Relaxed surfaces of Rb2MoO4 (C2/m)

Miller indices refer to the conventional cell with roughly a = 12.8 Å, b = 6.2 Å, c = 7.8 Å, beta = 115.6°. A slab's termination, or an adsorbate's site, needn't be the most stable one. Unless it was free, the lattice is the bulk crystal's, which may come from another functional.

A (001) slab (4 Mo, 16 O and 8 Rb atoms), relaxed in r2SCAN:
28
Lattice="6.2303 0 0 -3.1151 6.4264 0 0 0 28.2521" pbc="T T F"
O 3.115 3.49 8.031
O 0 0.014 8.125
Rb 0 2.842 8.771
Rb 3.115 0.69 8.927
Mo 3.115 4.935 9.051
O -1.653 4.871 10.058
O 1.653 4.871 10.058
O 1.444 1.572 11.125
O 4.786 1.572 11.125
Mo 0 1.486 12.144
Rb 0 5.76 12.275
Rb 3.115 3.553 12.398
O 3.115 6.394 13.058
O 0 2.897 13.22
O 3.115 0.155 15.032
O 3.115 3.084 15.194
Rb 3.115 5.925 15.854
Rb 0 3.718 15.977
Mo 3.115 1.566 16.108
O 1.671 1.48 17.127
O 4.559 1.48 17.127
O -1.653 4.608 18.194
O 1.653 4.608 18.194
Mo 3.115 4.543 19.201
Rb 0 2.361 19.325
Rb 3.115 0.21 19.481
O 3.115 3.037 20.127
O 3.115 5.988 20.221

A (001) slab (4 Mo, 16 O and 8 Rb atoms), relaxed in r2SCAN:
28
Lattice="6.2303 0 0 -3.1151 6.4264 0 0 0 28.9518" pbc="T T F"
O -1.462 4.908 8.045
O 1.462 4.908 8.045
Mo 0 4.867 9.015
Rb 3.115 2.857 9.088
Rb 0 0.449 9.199
O 0 3.32 9.915
O 0 6.327 10.047
O 3.115 3.52 11.831
O 0 0.028 11.97
Rb 0 2.86 12.68
Rb 3.115 0.661 12.785
Mo 3.115 4.942 12.896
O -1.672 4.867 13.914
O 1.672 4.867 13.914
O 1.443 1.559 15.038
O 4.787 1.559 15.038
Mo 0 1.485 16.056
Rb 0 5.766 16.167
Rb 3.115 3.566 16.272
O 3.115 6.399 16.982
O 0 2.907 17.121
O 3.115 0.099 18.905
O 3.115 3.106 19.037
Rb 3.115 5.978 19.753
Mo 3.115 1.56 19.937
Rb 0 3.569 19.863
O 1.653 1.518 20.907
O 4.577 1.518 20.907

A (100) slab (4 Mo, 16 O and 8 Rb atoms), relaxed in r2SCAN:
28
Lattice="6.2303 0 0 0 7.8413 0 0 0 27.2365" pbc="T T F"
Rb 0 3.279 8.078
O 3.115 2.705 8.767
O 1.68 5.129 9.347
O 4.55 5.129 9.347
Rb 3.115 0.001 9.628
Mo 3.115 4.18 9.752
O 0 1.381 9.974
O 3.115 3.861 11.5
Mo 0 0.847 11.658
Rb 0 4.973 11.708
O 1.449 7.705 11.939
O 4.782 7.705 11.939
O 0 2.249 12.743
Rb 3.115 1.813 13.529
Rb 3.115 6.029 13.708
O 0 5.593 14.493
O 1.449 0.136 15.297
O 4.782 0.136 15.297
Rb 0 2.869 15.529
Mo 0 6.995 15.578
O 3.115 3.98 15.736
O 0 6.46 17.262
Mo 3.115 3.661 17.485
Rb 3.115 -0.001 17.608
O 1.68 2.712 17.889
O 4.55 2.712 17.889
O 3.115 5.136 18.469
Rb 0 4.562 19.159

A (20-1) slab (4 Mo, 16 O and 8 Rb atoms), relaxed in r2SCAN:
28
Lattice="6.2303 0 0 3.1151 7.7078 0 0 0 26.9" pbc="T T F"
Rb 6.23 5.694 8.114
O 3.115 6.143 8.912
O 1.637 3.719 9.218
O 4.593 3.719 9.218
Rb 6.23 1.298 9.273
O 3.115 0.256 9.531
Mo 3.115 4.562 9.712
Mo 3.115 0.533 11.275
O 3.115 4.754 11.477
O 1.664 1.44 11.727
O 4.566 1.44 11.727
Rb 6.23 3.851 11.771
O 6.23 6.703 12.168
Rb 3.115 7.161 13.028
Rb 3.115 3.092 13.872
O 6.23 3.549 14.732
Rb 6.23 6.401 15.129
O 1.451 1.104 15.173
O 4.779 1.104 15.173
O 3.115 5.498 15.423
Mo 6.23 2.011 15.625
Mo 3.115 5.69 17.188
O 6.23 2.289 17.369
Rb 3.115 1.246 17.627
O 4.593 6.533 17.682
O 7.867 6.533 17.682
O 3.115 4.109 17.988
Rb 6.23 4.559 18.786

A (11-1) slab (6 Mo, 24 O and 12 Rb atoms), relaxed in r2SCAN:
42
Lattice="7.1416 0 0 1.3873 8.197 0 0 0 29.5652" pbc="T T F"
Rb 1.971 3.786 8.067
O 3.195 1.23 8.455
Rb 5.972 0.155 8.731
O 4.402 4.996 8.666
O 6.435 2.915 9.012
O 7.159 5.631 9.455
Mo 5.807 4.47 9.585
Mo 2.792 1.075 10.16
O 1.384 0.016 10.364
O 2.323 2.678 10.758
O 4.23 0.507 11.047
Rb 2.521 5.562 11.238
O 5.318 4.321 11.285
Rb 6.883 1.911 11.951
Rb 6.264 6.569 12.799
O 0.891 4.193 13.332
Rb 3.608 2.939 13.428
O 1.647 7.843 13.592
O 3.718 5.833 13.937
O 2.953 0.369 14.554
Mo 3.045 7.349 14.561
O 6.215 2.744 15.011
Mo 7.51 3.962 15.004
O 6.836 5.477 15.629
O 1.766 3.467 15.973
Rb 5.559 0.175 16.138
O 2.522 7.117 16.233
Rb 4.29 4.742 16.766
Rb 2.284 1.202 17.614
Rb 8.034 5.749 18.327
O 5.237 6.99 18.28
O 4.937 2.607 18.518
O 6.844 0.435 18.807
O 0.641 3.098 19.202
Mo 6.375 2.039 19.405
Mo 4.747 6.84 19.98
O 3.396 5.68 20.11
O 2.732 0.199 20.554
Rb 3.195 2.959 20.834
O 6.153 6.314 20.9
O 5.972 1.883 21.11
Rb 1.442 7.525 21.498
